Relaxed point defects in CaSnN2 (R-3m)

Each is one defect in a periodic cell, named by the atoms that it adds and removes. Nearby atoms may have rearranged, and its site needn't be the most stable one. Unless it was free, the lattice is the bulk crystal's, which may come from another functional.

Sn in place of one N atom (Ca15N29Sn16, charge +5), loosely relaxed in r2SCAN+rVV10:
60
Lattice="4.9503 -8.5742 0 -3.3002 -7.6215 5.4954 -8.2506 -0.9527 -5.4954" pbc="T T T"
N -3.287 -5.583 -4.054
N -4.858 -2.909 -4.053
N -4.889 -8.614 -3.861
N -6.584 -5.698 -3.92
N -1.747 -8.646 -3.778
N -8.354 -2.749 -3.818
Sn -4.955 -4.755 -2.772
Sn -5.506 -10.867 -2.727
Sn -6.602 -7.629 -2.737
Sn 0.062 -7.589 -2.695
Sn -3.192 -7.02 -2.693
Sn -8.263 -4.79 -2.722
Sn -6.089 -2.09 -2.726
Sn -3.41 -9.527 -2.607
N -6.581 -3.804 -1.562
N -3.279 -3.802 -1.61
N -4.986 -12.472 -1.507
N -6.627 -9.54 -1.539
N 0.083 -9.52 -1.511
N -8.225 -6.672 -1.533
N -4.917 -6.62 -1.535
N -1.574 -6.588 -1.496
Ca -4.954 -14.326 -0.012
Ca -3.303 -11.516 0.046
Ca -0.031 -11.493 0.02
Ca -6.593 -11.422 0.003
Ca -8.257 -8.578 -0.043
Ca 1.67 -8.579 0.002
Ca -6.607 -5.728 0.022
Ca 0.032 -5.684 0.04
Ca -1.666 -2.873 -0.022
Ca -5.001 -8.506 0.055
Ca -1.571 -8.518 0.06
Ca -3.28 -5.669 0.077
N 1.47 -10.588 1.431
N -1.702 -10.48 1.502
N -4.899 -10.435 1.498
N -3.295 -7.616 1.523
N -3.328 -13.355 1.564
N -0.044 -13.389 1.557
N -6.639 -7.644 1.554
N 0.023 -7.633 1.565
N -1.653 -4.736 1.579
Sn -4.837 -12.235 2.747
Sn -6.45 -9.514 2.742
Sn -3.276 -9.49 2.714
Sn -0.159 -9.546 2.723
Sn -4.96 -6.688 2.749
Sn -1.635 -6.662 2.741
Sn 1.553 -12.55 2.758
Sn -1.651 -12.398 2.761
N -0.002 -11.435 3.92
N -4.923 -8.579 3.937
N -1.655 -8.566 3.943
N -1.635 -14.297 3.971
N 1.648 -14.331 3.958
N -3.267 -11.389 3.951
Ca -3.315 -7.641 5.377
Ca -0.005 -13.332 5.48
Ca -1.652 -10.49 5.467

Sn in place of one N atom (Ca15N29Sn16, charge -1), loosely relaxed in r2SCAN+rVV10:
60
Lattice="4.9503 -8.5742 0 -3.3002 -7.6215 5.4954 -8.2506 -0.9527 -5.4954" pbc="T T T"
Ca -3.305 -9.538 -5.455
N -5.036 -8.506 -4.089
N -8.265 -2.978 -4.104
N -6.593 -5.701 -3.97
N -3.289 -5.654 -3.973
N -4.898 -2.875 -3.983
Sn -5.09 -10.569 -2.881
Sn -1.511 -10.551 -2.877
Sn -3.304 -7.47 -2.883
Sn -6.586 -7.618 -2.758
Sn -8.25 -4.753 -2.771
Sn -0.017 -7.624 -2.738
Sn -4.973 -4.772 -2.737
Sn -1.635 -4.744 -2.697
Sn -3.272 -1.908 -2.698
N -4.995 -12.482 -1.591
N -6.692 -9.521 -1.561
N -8.253 -6.654 -1.562
N -5.002 -6.613 -1.559
N -6.577 -3.883 -1.56
N 0.105 -9.519 -1.548
N -1.578 -6.579 -1.534
N -3.314 -3.822 -1.54
Sn -3.296 -9.531 -1.395
Ca -4.955 -14.307 -0.041
Ca -6.547 -11.41 -0.047
Ca -0.047 -11.419 -0.036
Ca -8.267 -8.56 -0.039
Ca 1.676 -8.548 -0.034
Ca -3.312 -5.767 -0.032
Ca -6.616 -5.724 -0.017
Ca 0.035 -5.667 0.013
Ca -1.663 -2.893 -0.03
Ca -3.3 -11.64 0.197
Ca -5.135 -8.467 0.196
Ca -1.463 -8.455 0.184
N -4.869 -16.139 1.405
N -0.014 -13.345 1.543
N 1.588 -10.501 1.498
N -1.678 -4.797 1.522
N -3.296 -13.388 1.592
N -4.962 -10.487 1.599
N -1.641 -10.483 1.583
N -6.643 -7.587 1.603
N -3.311 -7.604 1.583
N 0.034 -7.574 1.585
Sn 1.641 -12.431 2.729
Sn -3.29 -9.511 2.75
Sn -1.626 -12.395 2.775
Sn -0.02 -9.525 2.783
Sn -4.947 -6.651 2.791
Sn -1.653 -6.641 2.776
N -3.268 -11.415 3.94
N 0.029 -11.432 3.939
N -1.661 -8.566 3.947
N -1.625 -14.264 3.959
N 1.64 -14.303 3.964
N -4.923 -8.578 3.956
Ca -0.001 -13.303 5.479
Ca -1.635 -10.488 5.464

Sn in place of one N atom (Ca15N29Sn16, charge +2, atomic moments summing to 2.2 μB), loosely relaxed in r2SCAN+rVV10:
60
Lattice="4.9503 -8.5742 0 -3.3002 -7.6215 5.4954 -8.2506 -0.9527 -5.4954" pbc="T T T"
N -4.967 -8.554 -4
N -1.636 -8.567 -3.997
N -6.586 -5.702 -3.963
N -3.288 -5.633 -4.023
N -8.256 -2.893 -4.01
N -4.881 -2.89 -4.033
Sn -5.15 -10.608 -2.934
Sn -3.29 -7.388 -2.93
Sn -6.4 -2.015 -2.939
Sn -8.248 -4.765 -2.766
Sn -4.955 -4.764 -2.768
Sn -6.586 -7.612 -2.749
Sn -0.015 -7.629 -2.728
Sn -1.635 -4.732 -2.718
Sn -3.27 -1.913 -2.722
N -4.959 -12.418 -1.605
N -6.608 -9.527 -1.579
N 0.017 -9.534 -1.57
N -4.953 -6.652 -1.583
N -1.638 -6.645 -1.564
N -6.592 -3.826 -1.588
N -3.31 -3.818 -1.574
N -8.238 -6.651 -1.546
Sn -3.305 -9.529 -1.421
Ca -4.954 -14.307 -0.063
Ca -6.552 -11.412 -0.064
Ca -8.265 -8.562 -0.065
Ca 1.667 -8.557 -0.054
Ca -0.046 -11.433 -0.038
Ca -6.598 -5.716 -0.017
Ca -3.307 -5.745 -0.019
Ca 0.025 -5.675 0.01
Ca -1.66 -2.897 -0.047
Ca -0.008 -0.015 -0.01
Ca -3.303 -11.668 0.215
Ca -5.144 -8.448 0.223
Ca -1.45 -8.443 0.217
N -0.022 -13.357 1.54
N -1.661 -10.476 1.547
N 1.569 -10.515 1.464
N -1.665 -4.777 1.532
N -3.313 -13.407 1.592
N -4.945 -10.475 1.559
N -6.667 -7.6 1.594
N -3.307 -7.616 1.558
N 0.059 -7.584 1.59
Sn 1.625 -12.44 2.714
Sn -3.292 -9.514 2.735
Sn -1.633 -12.404 2.766
Sn -0.031 -9.536 2.768
Sn -4.955 -6.653 2.78
Sn -1.645 -6.639 2.769
N -3.283 -11.429 3.931
N 0.02 -11.433 3.917
N -4.942 -8.58 3.942
N -1.649 -8.568 3.937
N -1.643 -14.28 3.963
N 1.647 -14.297 3.951
Ca -1.643 -10.502 5.439
Ca -0.01 -13.307 5.456

Sn in place of one N atom (Ca15N29Sn16, charge +4, atomic moments summing to 0.8 μB), loosely relaxed in r2SCAN+rVV10:
60
Lattice="4.9503 -8.5742 0 -3.3002 -7.6215 5.4954 -8.2506 -0.9527 -5.4954" pbc="T T T"
N -8.161 -2.986 -4.084
N -4.924 -2.851 -3.983
N -1.676 -8.591 -3.889
N -6.546 -5.744 -3.947
N -4.842 -8.588 -3.828
Sn -4.994 -11.041 -3.17
Sn -3.106 -7.254 -2.982
Sn -1.542 -10.553 -2.859
Sn -8.195 -4.866 -2.781
Sn -4.932 -4.726 -2.796
Sn -6.608 -7.605 -2.75
Sn -0.005 -7.586 -2.686
Sn -3.343 -1.911 -2.673
Sn -4.281 -9.172 -1.672
N -4.936 -12.484 -1.625
N -8.211 -6.679 -1.553
N -4.863 -6.707 -1.599
N -1.621 -6.611 -1.576
N -6.631 -3.799 -1.599
N -3.311 -3.837 -1.596
N -0.078 -9.536 -1.517
N -6.403 -9.325 -1.374
Ca -1.635 -2.982 -0.174
Ca -4.901 -14.287 -0.094
Ca -6.541 -11.347 -0.092
Ca -8.231 -14.245 -0.022
Ca -3.292 -11.506 0.047
Ca -0.048 -11.479 -0.036
Ca -8.247 -8.552 -0.02
Ca 1.639 -8.579 -0.014
Ca -6.593 -5.717 -0.005
Ca -3.289 -5.741 -0.005
Ca 0.028 -5.713 0.009
Ca -1.624 -8.531 0.054
Ca -5.11 -8.364 0.59
N -6.553 -13.179 1.412
N 1.549 -10.579 1.412
N -3.304 -13.338 1.531
N -1.667 -10.477 1.509
N -1.642 -4.799 1.539
N -0.021 -13.398 1.558
N -4.93 -10.438 1.563
N 0.047 -7.667 1.579
N -3.261 -7.591 1.629
N -6.735 -7.556 1.697
Sn 1.608 -12.526 2.728
Sn -1.646 -12.4 2.728
Sn -4.88 -12.291 2.704
Sn -0.05 -9.577 2.684
Sn -3.258 -9.515 2.764
Sn -1.627 -6.687 2.763
Sn -4.96 -6.627 2.889
N -3.247 -11.437 3.914
N 0.062 -11.425 3.881
N -1.586 -8.587 3.949
N -1.637 -14.259 4.013
N 1.666 -14.314 3.999
N -4.954 -8.583 3.972
Ca -1.585 -10.521 5.422
Ca -3.27 -7.654 5.478

Sn in place of one Ca atom (Ca31N64Sn33, charge +2), relaxed in r2SCAN+rVV10:
128
Lattice="-13.2009 0 0 -6.6004 -11.4323 0 0 7.6215 10.9907" pbc="T T T"
Ca -8.249 -8.575 0
Ca -4.951 -8.576 -0.001
Ca -9.901 -5.716 0
Ca -6.6 -5.714 0.003
Ca -3.3 -5.716 0
Ca -11.552 -2.857 0
Ca -8.249 -2.859 0.003
Ca -4.952 -2.859 0.003
Ca -1.649 -2.856 0
Ca -9.903 0 -0.001
Ca -6.6 0 0
Ca -3.298 0 0
Sn 0 0 0
N -13.2 -1.771 1.447
N -11.667 0.886 1.445
N -1.534 0.888 1.446
N -16.502 -7.63 1.547
N -9.897 -7.63 1.547
N -6.599 -7.624 1.55
N -14.843 -4.755 1.547
N -11.557 -4.755 1.547
N -8.25 -4.763 1.547
N -4.948 -4.763 1.547
N -9.903 -1.902 1.549
N -6.6 -1.903 1.547
N -3.296 -1.902 1.55
N -8.26 0.957 1.547
N -4.94 0.957 1.547
N -13.2 -7.62 1.558
Sn -8.249 -6.666 2.74
Sn -4.951 -6.666 2.74
Sn -9.898 -3.811 2.74
Sn -6.601 -3.811 2.747
Sn -3.303 -3.811 2.741
Sn -11.553 -0.952 2.744
Sn -8.249 -0.955 2.74
Sn -4.952 -0.955 2.741
Sn -1.648 -0.951 2.744
Sn 0 1.903 2.744
Sn -16.46 -9.503 2.765
Sn -9.941 -9.503 2.765
Sn -14.85 -6.669 2.752
Sn -11.551 -6.669 2.751
Sn -13.201 -3.858 2.766
Sn -6.601 1.906 2.752
N -18.144 -8.598 3.919
N -8.259 -8.598 3.919
N -16.499 -5.719 3.945
N -9.904 -5.719 3.945
N -14.829 -2.855 3.919
N -11.575 -2.855 3.919
N -8.259 -2.855 3.95
N -13.202 -0.001 3.939
N -9.917 0.016 3.919
N -6.602 0.002 3.945
N -3.286 0.016 3.919
N -14.849 -8.574 3.955
N -11.554 -8.574 3.955
N -13.202 -5.72 3.955
N -6.602 -5.726 3.95
N -4.944 -2.855 3.95
Ca -14.85 -4.765 5.495
Ca -11.55 -4.763 5.495
Ca -8.246 -4.761 5.491
Ca -4.954 -4.761 5.491
Ca -13.201 -1.901 5.499
Ca -9.901 -1.905 5.495
Ca -6.6 -1.91 5.491
Ca -3.3 -1.905 5.495
Ca -14.847 0.95 5.499
Ca -11.555 0.95 5.499
Ca -8.251 0.953 5.495
Ca -4.951 0.954 5.495
Ca -9.9 3.811 5.495
Ca -6.6 3.811 5.495
Ca -3.3 3.811 5.495
Ca 0 3.811 5.495
N -13.199 -3.812 7.045
N -14.857 -0.955 7.04
N -11.542 -0.955 7.04
N -13.2 1.916 7.04
N -9.897 1.909 7.045
N -6.599 1.91 7.035
N -3.302 1.909 7.045
N -8.247 4.764 7.035
N -4.952 4.764 7.035
N -16.515 -3.826 7.071
N -9.884 -3.827 7.071
N -6.599 -3.809 7.051
N -8.226 -0.956 7.071
N -4.972 -0.956 7.071
N -11.542 4.788 7.071
N -1.657 4.787 7.071
Sn -13.2 -5.717 8.238
Sn -14.849 -2.856 8.249
Sn -11.552 -2.856 8.25
Sn -8.248 -2.859 8.246
Sn -4.952 -2.859 8.246
Sn -16.498 0 8.249
Sn -13.2 0 8.243
Sn -9.903 0 8.25
Sn -6.6 0.048 8.224
Sn -14.85 2.856 8.25
Sn -11.552 2.856 8.25
Sn -8.25 2.859 8.239
Sn -4.951 2.859 8.238
Sn -9.86 5.693 8.225
Sn -3.341 5.693 8.225
Sn 0 5.718 8.246
N -14.861 -4.768 9.443
N -11.541 -4.768 9.443
N -16.504 -1.908 9.441
N -13.201 -1.908 9.443
N -9.898 -1.909 9.441
N -8.244 0.945 9.443
N -4.958 0.945 9.443
N -14.852 0.952 9.443
N -11.551 0.952 9.443
N -13.202 3.813 9.441
N -9.904 3.819 9.443
N -6.601 3.809 9.432
N -3.299 3.82 9.443
N -18.267 -4.698 9.543
N -8.134 -4.697 9.545
N -6.601 -2.039 9.543
Ca -14.849 -0.951 10.987
Ca -11.552 -0.951 10.987
Ca -13.201 1.903 10.987

One N vacancy (Ca32N63Sn32, charge +3), relaxed in r2SCAN+rVV10:
127
Lattice="-13.2009 0 0 -6.6004 -11.4323 0 0 7.6215 10.9907" pbc="T T T"
Ca -13.201 -11.429 0.002
Ca -14.847 -8.571 0.012
Ca -11.555 -8.571 0.012
Ca -16.5 -5.716 0.002
Ca -13.202 -5.719 0.012
Ca -9.903 -5.716 0.003
N -6.6 -7.591 1.518
N -4.951 -4.761 1.55
N -9.875 -1.916 1.518
N -6.6 -1.904 1.55
N -3.326 -1.917 1.518
N -16.516 -7.626 1.571
N -13.201 -7.619 1.565
N -9.886 -7.625 1.57
N -8.25 -4.761 1.55
N -14.853 -4.745 1.571
N -11.549 -4.745 1.57
N -13.201 -1.844 1.64
N -11.603 0.925 1.645
N -8.263 0.946 1.571
N -4.938 0.946 1.571
N -1.6 0.925 1.64
Sn -6.602 -9.36 2.659
Sn -8.262 -6.634 2.75
Sn -4.941 -6.634 2.749
Sn -9.878 -3.835 2.75
Sn -6.602 -3.81 2.748
Sn -3.325 -3.835 2.749
Sn -11.408 -1.034 2.658
Sn -8.217 -0.96 2.749
Sn -4.985 -0.959 2.749
Sn -1.793 -1.034 2.658
Sn -14.845 -6.671 2.763
Sn -11.558 -6.671 2.762
Sn -13.202 -3.82 2.775
Sn -9.893 1.911 2.776
Sn -6.601 1.914 2.763
Sn -3.31 1.912 2.775
N -6.602 -5.722 3.942
N -8.257 -2.855 3.942
N -4.946 -2.855 3.942
N -18.179 -8.609 3.958
N -14.858 -8.578 3.965
N -11.546 -8.578 3.965
N -8.226 -8.608 3.956
N -16.504 -5.715 3.958
N -13.202 -5.709 3.965
N -9.901 -5.715 3.957
N -14.834 -2.816 3.957
N -11.569 -2.819 3.955
N -9.945 -0.006 3.958
N -6.602 -0.001 3.958
N -3.257 -0.005 3.957
Ca -16.495 -7.603 5.515
Ca -9.909 -7.603 5.516
Ca -14.863 -4.777 5.515
Ca -11.541 -4.777 5.516
Ca -8.246 -4.759 5.513
Ca -4.957 -4.759 5.513
Ca -16.506 -1.906 5.518
Ca -9.898 -1.906 5.518
Ca -6.602 -1.91 5.513
Ca -8.233 0.952 5.515
Ca -4.97 0.952 5.515
Ca -13.202 3.816 5.518
Ca -6.601 3.812 5.513
Ca -13.202 -2.008 5.602
Ca -11.462 1.006 5.602
Ca -1.741 1.006 5.603
N -13.201 -3.818 7.049
N -14.838 -0.942 7.029
N -11.564 -0.943 7.029
N -13.201 1.894 7.03
N -9.893 1.913 7.049
N -3.309 1.913 7.049
N -16.501 -3.807 7.055
N -9.901 -3.807 7.056
N -6.601 -3.808 7.055
N -8.252 -0.951 7.056
N -4.949 -0.95 7.055
N -6.601 1.906 7.053
N -11.552 4.765 7.056
N -8.252 4.767 7.053
N -4.949 4.767 7.053
N -1.649 4.765 7.056
Sn -8.249 -2.858 8.248
Sn -4.954 -2.858 8.248
Sn -0.001 5.72 8.248
Sn -14.857 -2.863 8.262
Sn -11.547 -2.863 8.262
Sn -13.202 0.001 8.257
Sn -9.894 0 8.262
Sn -6.601 0.002 8.251
Sn -3.309 0 8.262
Sn -11.549 2.867 8.262
Sn -8.247 2.862 8.252
Sn -4.956 2.863 8.252
Sn -1.654 2.867 8.262
Sn -9.901 5.717 8.251
Sn -6.601 5.712 8.252
Sn -3.301 5.717 8.251
N -13.202 -1.906 9.445
N -14.853 0.953 9.445
N -11.551 0.953 9.445
N -6.602 3.811 9.447
N -18.153 -4.763 9.462
N -14.85 -4.762 9.451
N -11.555 -4.763 9.451
N -8.252 -4.764 9.461
N -16.498 -1.903 9.453
N -9.907 -1.903 9.453
N -6.602 -1.906 9.462
N -8.254 0.954 9.451
N -4.95 0.954 9.451
N -13.202 3.806 9.453
N -9.902 3.808 9.45
N -3.302 3.808 9.451
Ca -16.484 -3.805 10.967
Ca -9.918 -3.805 10.967
Ca -6.601 -3.809 10.972
Ca -8.264 -0.939 10.968
Ca -4.938 -0.939 10.967
Ca -6.601 1.915 10.979
Ca -11.547 4.748 10.968
Ca -1.656 4.748 10.967
Ca -8.244 4.76 10.979
Ca -4.959 4.76 10.979

One N vacancy (Ca32N63Sn32, charge +2, atomic moments summing to 0.5 μB), relaxed in r2SCAN+rVV10:
127
Lattice="-13.2009 0 0 -6.6004 -11.4323 0 0 7.6215 10.9907" pbc="T T T"
Ca -13.201 -11.43 -0.001
Ca -14.847 -8.572 0.005
Ca -11.553 -8.572 0.005
Ca -16.499 -5.717 -0.001
Ca -13.2 -5.72 0.005
Ca -9.902 -5.717 -0.001
N -6.599 -7.612 1.535
N -8.249 -4.762 1.548
N -4.949 -4.762 1.548
N -9.891 -1.908 1.534
N -6.6 -1.904 1.548
N -3.308 -1.909 1.534
N -16.509 -7.625 1.561
N -13.2 -7.62 1.557
N -9.891 -7.624 1.561
N -14.851 -4.752 1.561
N -11.549 -4.752 1.561
N -13.2 -1.867 1.606
N -11.583 0.935 1.61
N -8.258 0.948 1.562
N -4.941 0.948 1.562
N -1.617 0.935 1.605
Sn -6.6 -9.417 2.692
Sn -8.258 -6.647 2.748
Sn -4.942 -6.647 2.748
Sn -9.885 -3.828 2.748
Sn -6.6 -3.811 2.747
Sn -3.315 -3.828 2.748
Sn -11.455 -1.007 2.691
Sn -8.227 -0.957 2.748
Sn -4.973 -0.957 2.748
Sn -1.746 -1.008 2.689
Sn -14.846 -6.671 2.755
Sn -11.555 -6.671 2.755
Sn -13.2 -3.822 2.764
Sn -9.891 1.911 2.765
Sn -6.6 1.911 2.756
Sn -3.309 1.911 2.764
N -6.601 -5.721 3.942
N -8.254 -2.857 3.942
N -4.947 -2.857 3.942
N -18.163 -8.594 3.955
N -14.854 -8.577 3.958
N -11.548 -8.577 3.958
N -8.239 -8.594 3.954
N -16.502 -5.717 3.953
N -13.201 -5.714 3.957
N -9.9 -5.716 3.951
N -14.84 -2.838 3.954
N -11.561 -2.839 3.953
N -9.923 -0.002 3.955
N -6.6 -0.002 3.953
N -3.277 -0.002 3.954
Ca -16.494 -7.61 5.509
Ca -14.858 -4.775 5.509
Ca -11.545 -4.775 5.511
Ca -8.247 -4.761 5.505
Ca -4.954 -4.761 5.506
Ca -16.505 -1.908 5.51
Ca -9.897 -1.907 5.51
Ca -6.6 -1.91 5.505
Ca -8.237 0.952 5.509
Ca -4.964 0.952 5.508
Ca -13.201 3.815 5.51
Ca -6.6 3.811 5.506
Ca -3.307 3.822 5.511
Ca -13.202 -1.974 5.558
Ca -11.491 0.988 5.556
Ca -1.71 0.986 5.557
N -16.5 -3.809 7.049
N -13.2 -3.814 7.043
N -9.9 -3.809 7.05
N -6.6 -3.809 7.049
N -8.25 -0.952 7.05
N -4.949 -0.952 7.049
N -14.842 -0.947 7.03
N -11.558 -0.946 7.03
N -13.2 1.897 7.03
N -9.896 1.909 7.043
N -6.599 1.906 7.049
N -3.303 1.909 7.043
N -11.55 4.765 7.05
N -8.25 4.765 7.049
N -4.949 4.765 7.049
N -1.649 4.765 7.05
Sn -8.249 -2.859 8.245
Sn -4.951 -2.859 8.245
Sn -13.2 0 8.248
Sn -6.6 0 8.248
Sn -8.247 2.86 8.249
Sn -4.953 2.86 8.249
Sn -9.9 5.716 8.248
Sn -6.6 5.712 8.249
Sn -3.3 5.716 8.248
Sn 0 5.718 8.245
Sn -14.853 -2.862 8.252
Sn -11.548 -2.862 8.252
Sn -9.896 0 8.252
Sn -3.304 -0.001 8.252
Sn -11.549 2.862 8.252
Sn -1.651 2.862 8.252
N -14.85 -4.764 9.447
N -11.553 -4.764 9.447
N -16.498 -1.905 9.447
N -13.201 -1.907 9.441
N -9.904 -1.905 9.447
N -14.852 0.951 9.441
N -11.551 0.951 9.441
N -8.252 0.952 9.447
N -4.949 0.952 9.447
N -13.201 3.806 9.447
N -9.901 3.808 9.447
N -6.601 3.809 9.448
N -3.3 3.807 9.447
N -18.152 -4.765 9.454
N -8.251 -4.765 9.454
N -6.601 -1.907 9.454
Ca -16.49 -3.806 10.974
Ca -9.912 -3.807 10.973
Ca -6.6 -3.811 10.976
Ca -8.259 -0.945 10.974
Ca -4.94 -0.946 10.974
Ca -6.6 1.909 10.984
Ca -11.548 4.752 10.974
Ca -8.247 4.762 10.984
Ca -4.954 4.761 10.983
Ca -1.652 4.752 10.973

Ca in place of one Sn atom (Ca33N64Sn31, charge -2), relaxed in r2SCAN+rVV10:
128
Lattice="-13.2009 0 0 -6.6004 -11.4323 0 0 7.6215 10.9907" pbc="T T T"
Ca -9.877 -5.703 0.002
Ca -3.324 -5.704 0.002
Ca -6.601 -0.027 0.002
Ca 0 0 0
N -6.6 -7.619 1.546
N -13.2 -1.904 1.547
N -9.899 -1.905 1.546
N -3.301 -1.905 1.546
N -11.55 0.954 1.547
N -1.65 0.954 1.547
N -16.502 -7.621 1.553
N -13.2 -7.62 1.551
N -9.899 -7.621 1.553
N -14.85 -4.761 1.553
N -11.55 -4.761 1.553
N -8.242 -4.758 1.553
N -4.958 -4.758 1.553
N -6.6 -1.913 1.553
N -8.251 0.953 1.553
N -4.948 0.953 1.553
Sn -13.201 -9.526 2.742
Sn -18.15 -6.671 2.748
Sn -14.851 -6.669 2.742
Sn -11.552 -6.67 2.741
Sn -8.252 -6.671 2.748
Sn -16.5 -3.811 2.748
Sn -13.201 -3.811 2.748
Sn -9.903 -3.811 2.748
Sn -6.601 -3.811 2.748
Sn -8.252 -0.951 2.747
Sn -4.95 -0.951 2.747
Sn -9.901 1.905 2.748
Sn -3.3 1.905 2.748
Sn -14.85 -0.952 2.754
Sn -11.552 -0.953 2.753
Sn -13.201 1.904 2.753
N -18.151 -8.575 3.942
N -14.852 -8.576 3.949
N -11.552 -8.576 3.948
N -8.253 -8.575 3.942
N -16.503 -5.717 3.949
N -13.202 -5.718 3.948
N -9.901 -5.717 3.949
N -6.602 -5.709 3.942
N -14.852 -2.861 3.942
N -11.552 -2.861 3.942
N -8.244 -2.864 3.942
N -4.959 -2.864 3.942
N -13.202 -0.002 3.944
N -9.9 -0.001 3.942
N -6.602 -0.003 3.949
N -3.303 -0.001 3.942
Ca -6.6 -7.595 5.493
Ca -18.151 -4.763 5.504
Ca -14.853 -4.758 5.504
Ca -11.549 -4.758 5.504
Ca -8.251 -4.764 5.504
Ca -13.201 -1.894 5.528
Ca -9.877 -1.918 5.493
Ca -6.601 -1.905 5.504
Ca -3.324 -1.919 5.493
Ca -14.841 0.946 5.528
Ca -11.562 0.946 5.528
Ca -8.256 0.948 5.504
Ca -4.946 0.948 5.504
Ca -9.908 3.809 5.504
Ca -6.601 3.81 5.495
Ca -3.294 3.809 5.504
N -16.51 -3.826 7.049
N -13.2 -3.822 7.029
N -9.891 -3.826 7.049
N -6.6 -3.81 7.044
N -14.956 -1.013 6.966
N -11.446 -1.013 6.966
N -8.231 -0.952 7.049
N -4.969 -0.952 7.049
N -9.89 1.912 7.029
N -6.6 1.912 7.03
N -3.31 1.913 7.029
N -13.201 2.027 6.968
N -11.541 4.781 7.049
N -8.245 4.762 7.03
N -4.955 4.762 7.03
N -1.659 4.781 7.049
Sn -13.201 -5.711 8.24
Sn -18.146 -2.855 8.246
Sn -8.256 -2.855 8.246
Sn -14.833 -2.827 8.243
Sn -11.568 -2.828 8.243
Sn -16.465 0 8.243
Ca -13.201 0 8.243
Sn -9.937 -0.001 8.243
Sn -6.601 0 8.243
Sn -14.834 2.827 8.243
Sn -11.569 2.827 8.243
Sn -8.256 2.855 8.24
Sn -4.946 2.855 8.24
Sn -13.201 5.71 8.246
Sn -9.901 5.716 8.243
Sn -3.3 5.716 8.243
N -14.861 -4.782 9.437
N -11.542 -4.781 9.436
N -8.233 0.951 9.437
N -4.97 0.951 9.437
N -9.892 3.825 9.437
N -6.601 3.809 9.442
N -3.31 3.826 9.437
N -18.157 -4.762 9.455
N -8.246 -4.762 9.455
N -13.201 -2.028 9.518
N -16.512 -1.913 9.457
N -9.891 -1.913 9.457
N -6.601 -1.913 9.455
N -14.956 1.013 9.519
N -11.446 1.013 9.52
N -13.202 3.822 9.457
Ca -16.495 -3.809 10.981
Ca -9.907 -3.809 10.982
Ca -14.84 -0.946 10.958
Ca -11.561 -0.946 10.958
Ca -8.255 -0.948 10.982
Ca -4.945 -0.948 10.982
Ca -13.201 1.893 10.958
Ca -6.601 1.905 10.981
Ca -11.549 4.757 10.982
Ca -8.251 4.763 10.982
Ca -4.951 4.763 10.982
Ca -1.652 4.757 10.982
